Relaxed surfaces of VGaSc2N2 (P63/mmc)

Miller indices refer to the conventional cell with roughly a = 3.1 Å, c = 18.5 Å. A slab's termination, or an adsorbate's site, needn't be the most stable one. Unless it was free, the lattice is the bulk crystal's, which may come from another functional.

A (10-10) slab (16 Ga, 32 N, 32 Sc and 16 V atoms), relaxed in r2SCAN with the first 48 atoms held:
96
Lattice="6.2845 0 0 0 18.6636 0 0 0 28.5095" pbc="T T F"
N 0.015 1.188 11.982
N 3.157 1.188 11.982
N 0.015 8.144 11.982
N 3.157 8.144 11.982
Sc 0.003 11.654 11.988
Sc 3.145 11.654 11.988
Sc 0.003 16.341 11.988
Sc 3.145 16.341 11.988
V 1.615 0 12.894
V 4.757 0 12.894
Ga 1.572 4.666 12.893
Ga 4.714 4.666 12.893
V 1.615 9.332 12.894
V 4.757 9.332 12.894
Ga 1.572 13.998 12.895
Ga 4.714 13.998 12.895
Sc 0.003 2.322 13.8
Sc 3.145 2.322 13.8
Sc 0.003 7.01 13.8
Sc 3.145 7.01 13.8
N 0.015 10.52 13.806
N 3.157 10.52 13.806
N 0.015 17.476 13.806
N 3.157 17.476 13.806
N 1.556 1.188 14.704
N 4.698 1.188 14.704
N 1.556 8.144 14.704
N 4.698 8.144 14.704
Sc 1.568 11.654 14.71
Sc 4.71 11.654 14.71
Sc 1.568 16.341 14.71
Sc 4.71 16.341 14.71
V 3.098 0 15.615
V 6.24 0 15.615
Ga 3.141 4.666 15.614
Ga 6.284 4.666 15.614
V 3.098 9.332 15.615
V 6.24 9.332 15.615
Ga 3.141 13.998 15.617
Ga 6.284 13.998 15.617
Sc 1.568 2.322 16.521
Sc 4.71 2.322 16.521
Sc 1.568 7.01 16.521
Sc 4.71 7.01 16.521
N 1.556 10.52 16.527
N 4.698 10.52 16.527
N 1.556 17.476 16.527
N 4.698 17.476 16.527
Ga 1.613 4.666 7.718
Ga 4.755 4.666 7.718
Sc 0.044 2.211 8.408
Sc 3.186 2.211 8.408
Sc 0.044 7.121 8.408
Sc 3.186 7.121 8.408
N 1.629 1.13 9.338
N 4.771 1.13 9.338
N 1.629 8.202 9.338
N 4.771 8.202 9.338
Ga 0.019 4.666 10.053
Ga 3.161 4.666 10.053
V 0.029 0.063 10.41
V 3.171 0.063 10.41
V 0.029 9.269 10.41
V 3.171 9.269 10.41
Sc 1.576 2.423 11.085
Sc 4.719 2.423 11.085
Sc 1.576 6.909 11.085
Sc 4.719 6.909 11.085
N 1.572 10.516 11.124
N 4.714 10.516 11.124
N 1.572 17.48 11.124
N 4.714 17.48 11.124
N 3.141 1.184 17.386
N 6.283 1.184 17.386
N 3.141 8.148 17.386
N 6.283 8.148 17.386
Sc 3.137 11.754 17.425
Sc 6.279 11.754 17.425
Sc 3.137 16.241 17.425
Sc 6.279 16.241 17.425
V 1.543 9.394 18.1
V 4.685 9.394 18.1
V 1.543 18.601 18.1
V 4.685 18.601 18.1
Ga 1.553 13.998 18.456
Ga 4.695 13.998 18.456
N 3.085 10.462 19.172
N 6.227 10.462 19.172
N 3.085 17.533 19.172
N 6.227 17.533 19.172
Sc 1.527 11.542 20.101
Sc 4.67 11.542 20.101
Sc 1.527 16.453 20.101
Sc 4.67 16.453 20.101
Ga 3.101 13.998 20.791
Ga 6.243 13.998 20.791

A (10-12) slab (16 Ga, 32 N, 32 Sc and 16 V atoms), relaxed in r2SCAN with the first 36 atoms held:
96
Lattice="6.2845 0 0 0 19.441 0 0 0 27.524" pbc="T T F"
N 0.015 0.634 11.913
N 3.157 0.634 11.913
Sc 1.568 11.442 12.236
Sc 4.71 11.442 12.236
V 3.098 8.959 12.456
V 6.24 8.959 12.456
V 1.615 18.679 12.456
V 4.757 18.679 12.456
Sc 1.568 6.476 12.675
Sc 4.71 6.476 12.675
N 0.015 17.283 12.999
N 3.157 17.283 12.999
Sc 1.568 15.941 13.548
Sc 4.71 15.941 13.548
N 1.556 9.844 13.664
N 4.698 9.844 13.664
Ga 1.572 3.718 13.761
Ga 4.714 3.718 13.761
Ga 3.141 13.438 13.763
Ga 6.284 13.438 13.763
N 0.015 7.312 13.86
N 3.157 7.312 13.86
Sc 0.003 1.214 13.976
Sc 3.145 1.214 13.976
N 1.556 19.313 14.525
N 4.698 19.313 14.525
Sc 0.003 10.68 14.849
Sc 3.145 10.68 14.849
V 1.615 8.197 15.068
V 4.757 8.197 15.068
V 3.098 17.917 15.068
V 6.24 17.917 15.068
Sc 0.003 5.714 15.288
Sc 3.145 5.714 15.288
N 1.556 16.521 15.611
N 4.698 16.521 15.611
Sc 1.534 8.198 7.6
Sc 4.676 8.198 7.6
Ga 1.564 5.138 8.536
Ga 4.706 5.138 8.536
Sc 0.018 2.633 8.744
Sc 3.16 2.633 8.744
N 3.089 8.895 8.741
N 6.231 8.895 8.741
N 1.601 1.342 9.331
N 4.743 1.342 9.331
V 0.015 0.022 10.056
V 3.157 0.022 10.056
Sc 3.126 7.139 10.062
Sc 6.268 7.139 10.062
V 1.545 9.581 10.093
V 4.688 9.581 10.093
N 1.57 18.057 10.393
N 4.712 18.057 10.393
Sc 0.004 16.744 10.874
Sc 3.146 16.744 10.874
Ga 0.001 4.489 11.026
Ga 3.143 4.489 11.026
N 3.136 10.531 11.116
N 6.278 10.531 11.116
N 1.537 8.025 11.276
N 4.679 8.025 11.276
Sc 1.57 2.045 11.384
Sc 4.712 2.045 11.384
Ga 1.552 14.217 11.36
Ga 4.694 14.217 11.36
Sc 0.001 15.11 16.14
Sc 3.144 15.11 16.14
Ga 0.019 2.938 16.164
Ga 3.162 2.938 16.164
N 0.034 9.131 16.248
N 3.176 9.131 16.248
N 1.577 6.625 16.408
N 4.719 6.625 16.408
Ga 1.57 12.666 16.498
Ga 4.712 12.666 16.498
Sc 1.567 0.412 16.65
Sc 4.709 0.412 16.65
N 0.002 18.539 17.131
N 3.144 18.539 17.131
V 0.026 7.574 17.431
V 3.168 7.574 17.431
Sc 1.588 10.016 17.462
Sc 4.73 10.016 17.462
V 1.556 17.134 17.468
V 4.699 17.134 17.468
N 3.112 15.814 18.193
N 6.254 15.814 18.193
N 1.624 8.261 18.783
N 4.767 8.261 18.783
Sc 1.554 14.522 18.78
Sc 4.696 14.522 18.78
Ga 0.007 12.018 18.988
Ga 3.149 12.018 18.988
Sc 0.037 8.958 19.924
Sc 3.179 8.958 19.924

A (0001) slab (8 Ga, 16 N, 16 Sc and 8 V atoms), relaxed in r2SCAN with the first 20 atoms held:
48
Lattice="5.4429 0 0 0 6.2845 0 0 0 31.2199" pbc="T T F"
V 2.721 1.615 12.116
V 0 3.098 12.116
V 2.721 4.757 12.116
V 0 6.24 12.116
N 3.633 0.015 13.304
N 0.912 1.556 13.304
N 3.633 3.157 13.304
N 0.912 4.698 13.304
Sc 1.816 0.003 14.438
Sc 4.537 1.568 14.438
Sc 1.816 3.145 14.438
Sc 4.537 4.71 14.438
Ga 2.723 1.572 16.782
Ga 0.001 3.141 16.782
Ga 2.723 4.714 16.782
Ga 0.001 6.284 16.782
Sc 1.816 0.003 19.125
Sc 4.537 1.568 19.125
Sc 1.816 3.145 19.125
Sc 4.537 4.71 19.125
Ga 0 0.017 7.47
Ga 2.722 1.554 7.47
Ga 0 3.159 7.47
Ga 2.722 4.696 7.47
Sc 3.629 0.001 9.801
Sc 0.908 1.57 9.801
Sc 3.629 3.144 9.801
Sc 0.908 4.712 9.801
N 1.811 0.017 10.932
N 4.533 1.554 10.932
N 1.811 3.16 10.932
N 4.533 4.696 10.932
N 3.633 0.019 20.258
N 0.912 1.552 20.258
N 3.633 3.162 20.258
N 0.912 4.694 20.258
V 2.722 1.625 21.451
V 0.001 3.088 21.451
V 2.722 4.768 21.451
V 0.001 6.23 21.451
N 1.813 0.018 22.649
N 4.534 1.553 22.649
N 1.813 3.16 22.649
N 4.534 4.695 22.649
Sc 3.634 0.012 23.754
Sc 0.913 1.559 23.754
Sc 3.634 3.155 23.754
Sc 0.913 4.701 23.754

A (10-14) slab (24 Ga, 48 N, 48 Sc and 24 V atoms), relaxed in r2SCAN:
144
Lattice="6.2845 0 0 0 21.6062 0 0 0 28.583" pbc="T T F"
N 0.043 12.243 7.603
N 3.185 12.243 7.603
Sc 0.054 2.858 8.044
Sc 3.197 2.858 8.044
Sc 1.587 8.301 8.016
Sc 4.729 8.301 8.016
N 1.638 1.477 8.353
N 4.781 1.477 8.353
Ga 1.605 5.313 8.419
Ga 4.747 5.313 8.419
Sc 1.611 13.249 8.442
Sc 4.753 13.249 8.442
Ga 1.567 16.261 8.509
Ga 4.709 16.261 8.509
V 0.048 10.834 8.617
V 3.19 10.834 8.617
V 0.039 0.051 8.745
V 3.181 0.051 8.745
N 1.579 20.235 8.665
N 4.721 20.235 8.665
Sc 0.009 18.835 8.753
Sc 3.151 18.835 8.753
N 0.022 8.806 9.303
N 3.164 8.806 9.303
N 1.59 11.372 9.793
N 4.733 11.372 9.793
Sc 0.013 6.947 10.388
Sc 3.155 6.947 10.388
Sc 1.592 1.713 10.53
Sc 4.734 1.713 10.53
Ga 0.013 14.92 10.455
Ga 3.156 14.92 10.455
Ga 0.026 4.147 10.624
Ga 3.168 4.147 10.624
N 0.039 0.219 10.698
N 3.181 0.219 10.698
V 1.608 9.429 10.708
V 4.75 9.429 10.708
V 1.621 20.329 10.8
V 4.763 20.329 10.8
N 0.007 18.846 10.928
N 3.149 18.846 10.928
Sc 0.012 12.001 11.142
Sc 3.154 12.001 11.142
Sc 1.566 17.419 11.133
Sc 4.708 17.418 11.133
N 1.562 7.484 11.723
N 4.704 7.484 11.723
N 0.014 10.009 12.077
N 3.156 10.009 12.077
Sc 1.574 5.56 12.735
Sc 4.716 5.56 12.735
Sc 0.003 0.186 12.812
Sc 3.146 0.186 12.812
N 1.553 20.352 12.987
N 4.696 20.352 12.987
V 3.091 8.042 13.112
V 6.233 8.042 13.112
Ga 1.574 13.418 13.158
Ga 4.716 13.418 13.158
V 3.086 18.878 13.152
V 6.228 18.878 13.152
Ga 1.58 2.619 13.308
Ga 4.722 2.619 13.308
N 1.55 17.372 13.267
N 4.692 17.372 13.267
Sc 1.569 10.505 13.431
Sc 4.712 10.505 13.431
Sc 0.001 15.927 13.436
Sc 3.144 15.927 13.436
N 0.02 6.104 14.081
N 3.163 6.104 14.081
N 1.551 8.647 14.502
N 4.693 8.647 14.502
Sc 1.57 20.43 15.147
Sc 4.712 20.43 15.147
Sc 0.002 4.246 15.152
Sc 3.144 4.246 15.152
Ga 3.134 12.132 15.275
Ga 6.276 12.132 15.275
N 0.021 18.985 15.316
N 3.163 18.985 15.316
Ga 3.14 1.333 15.425
Ga 6.282 1.333 15.425
V 1.627 17.478 15.431
V 4.77 17.478 15.431
V 1.623 6.709 15.471
V 4.765 6.709 15.471
N 0.018 16.005 15.596
N 3.16 16.005 15.596
Sc 3.139 9.19 15.848
Sc 6.282 9.19 15.848
Sc 1.568 14.564 15.772
Sc 4.71 14.564 15.771
N 1.557 4.742 16.506
N 4.7 4.742 16.506
N 0.009 7.267 16.861
N 3.152 7.267 16.861
Sc 1.559 2.749 17.441
Sc 4.701 2.749 17.441
Sc 0.005 18.938 17.45
Sc 3.147 18.938 17.45
N 1.564 17.511 17.655
N 4.706 17.511 17.655
V 3.092 16.028 17.783
V 6.234 16.028 17.783
V 3.106 5.322 17.875
V 6.248 5.322 17.875
N 1.532 14.531 17.886
N 4.675 14.531 17.885
Ga 1.545 10.604 17.959
Ga 4.688 10.604 17.959
Sc 3.121 13.038 18.053
Sc 6.263 13.038 18.053
Ga 1.558 21.436 18.128
Ga 4.7 21.436 18.128
Sc 1.558 7.804 18.195
Sc 4.701 7.804 18.195
N 3.123 3.379 18.79
N 6.265 3.379 18.79
N 1.549 5.944 19.28
N 4.691 5.945 19.28
V 1.532 14.7 19.838
V 4.674 14.7 19.838
Sc 1.562 17.522 19.83
Sc 4.705 17.522 19.83
N 3.134 16.122 19.918
N 6.277 16.122 19.918
V 1.523 3.916 19.966
V 4.666 3.916 19.966
Sc 3.103 1.501 20.141
Sc 6.245 1.501 20.141
Ga 0.004 20.096 20.074
Ga 3.146 20.096 20.074
Ga 3.109 9.437 20.164
Ga 6.251 9.437 20.164
N 3.075 13.273 20.23
N 6.217 13.273 20.23
Sc 1.517 11.893 20.539
Sc 4.659 11.893 20.539
Sc 3.127 6.449 20.567
Sc 6.269 6.449 20.567
N 1.528 2.508 20.98
N 4.67 2.508 20.98
